Relaxed structures: ZnTa2O6

In ZnTa2O6, every Zn atom was replaced by Cd or Hg. Each began in the structure of ZnTa2O6, and the atoms and the lattice relaxed within its symmetry.

ZnTa2O6 (P42/mnm), relaxed in BEEF-vdW (VASP):
{"group": "P4_2/mnm", "cell": {"a": 4.805, "c": 9.294}, "sites": [["O", "4f", 0.1873, 0.8127, 0.5], ["O", "8j", 0.2053, 0.7947, 0.1787], ["Ta", "4e", 0, 0, 0.3317], ["Zn", "2a", 0, 0, 0]]}

ZnTa2O6 (P42/mnm), relaxed in N12-SX (VASP):
{"group": "P4_2/mnm", "cell": {"a": 4.757, "c": 9.241}, "sites": [["O", "4f", 0.1871, 0.8129, 0.5], ["O", "8j", 0.2049, 0.7951, 0.1784], ["Ta", "4e", 0, 0, 0.3318], ["Zn", "2a", 0, 0, 0]]}

CdTa2O6 (P42/mnm), relaxed in BEEF-vdW (VASP):
{"group": "P4_2/mnm", "cell": {"a": 4.925, "c": 9.57}, "sites": [["Cd", "2a", 0, 0, 0], ["O", "4f", 0.1758, 0.8242, 0.5], ["O", "8j", 0.2146, 0.7854, 0.1919], ["Ta", "4e", 0, 0, 0.3314]]}

CdTa2O6 (P42/mnm), relaxed in r2SCAN (VASP):
{"group": "P4_2/mnm", "cell": {"a": 4.869, "c": 9.483}, "sites": [["Cd", "2a", 0, 0, 0], ["O", "4f", 0.1773, 0.8227, 0.5], ["O", "8j", 0.2137, 0.7863, 0.1906], ["Ta", "4e", 0, 0, 0.3317]]}

CdTa2O6 (P42/mnm), relaxed in HSE06 (VASP):
{"group": "P4_2/mnm", "cell": {"a": 4.864, "c": 9.459}, "sites": [["Cd", "2a", 0, 0, 0], ["O", "4f", 0.1763, 0.8237, 0.5], ["O", "8j", 0.2141, 0.7859, 0.1914], ["Ta", "4e", 0, 0, 0.3316]]}

HgTa2O6 (P42/mnm), relaxed in BEEF-vdW (VASP):
{"group": "P4_2/mnm", "cell": {"a": 4.965, "c": 9.687}, "sites": [["Hg", "2a", 0, 0, 0], ["O", "4f", 0.1722, 0.8278, 0.5], ["O", "8j", 0.2199, 0.7801, 0.1986], ["Ta", "4e", 0, 0, 0.3302]]}

HgTa2O6 (P42/mnm), relaxed in r2SCAN (VASP):
{"group": "P4_2/mnm", "cell": {"a": 4.903, "c": 9.599}, "sites": [["Hg", "2a", 0, 0, 0], ["O", "4f", 0.1745, 0.8255, 0.5], ["O", "8j", 0.2187, 0.7813, 0.1971], ["Ta", "4e", 0, 0, 0.3307]]}

HgTa2O6 (P42/mnm), relaxed in N12-SX (VASP):
{"group": "P4_2/mnm", "cell": {"a": 4.902, "c": 9.64}, "sites": [["Hg", "2a", 0, 0, 0], ["O", "4f", 0.174, 0.826, 0.5], ["O", "8j", 0.2191, 0.7809, 0.1984], ["Ta", "4e", 0, 0, 0.3308]]}

CdTa2O6 (P42/mnm), held on the lattice of ZnTa2O6, relaxed in PBEsol (VASP):
{"group": "P4_2/mnm", "cell": {"a": 4.747, "c": 9.167}, "sites": [["Cd", "2a", 0, 0, 0], ["O", "4f", 0.1831, 0.8169, 0.5], ["O", "8j", 0.2127, 0.7873, 0.1867], ["Ta", "4e", 0, 0, 0.3325]]}

CdTa2O6 (P42/mnm), held on the lattice of ZnTa2O6, relaxed in BEEF-vdW (VASP):
{"group": "P4_2/mnm", "cell": {"a": 4.805, "c": 9.294}, "sites": [["Cd", "2a", 0, 0, 0], ["O", "4f", 0.1808, 0.8192, 0.5], ["O", "8j", 0.2134, 0.7866, 0.1881], ["Ta", "4e", 0, 0, 0.3322]]}

CdTa2O6 (P42/mnm), held on the lattice of ZnTa2O6, relaxed in r2SCAN (VASP):
{"group": "P4_2/mnm", "cell": {"a": 4.746, "c": 9.209}, "sites": [["Cd", "2a", 0, 0, 0], ["O", "4f", 0.1822, 0.8178, 0.5], ["O", "8j", 0.2125, 0.7875, 0.1869], ["Ta", "4e", 0, 0, 0.3325]]}

CdTa2O6 (P42/mnm), held on the lattice of ZnTa2O6, relaxed in HSE06 (VASP):
{"group": "P4_2/mnm", "cell": {"a": 4.748, "c": 9.197}, "sites": [["Cd", "2a", 0, 0, 0], ["O", "4f", 0.1811, 0.8189, 0.5], ["O", "8j", 0.2129, 0.7871, 0.1877], ["Ta", "4e", 0, 0, 0.3323]]}
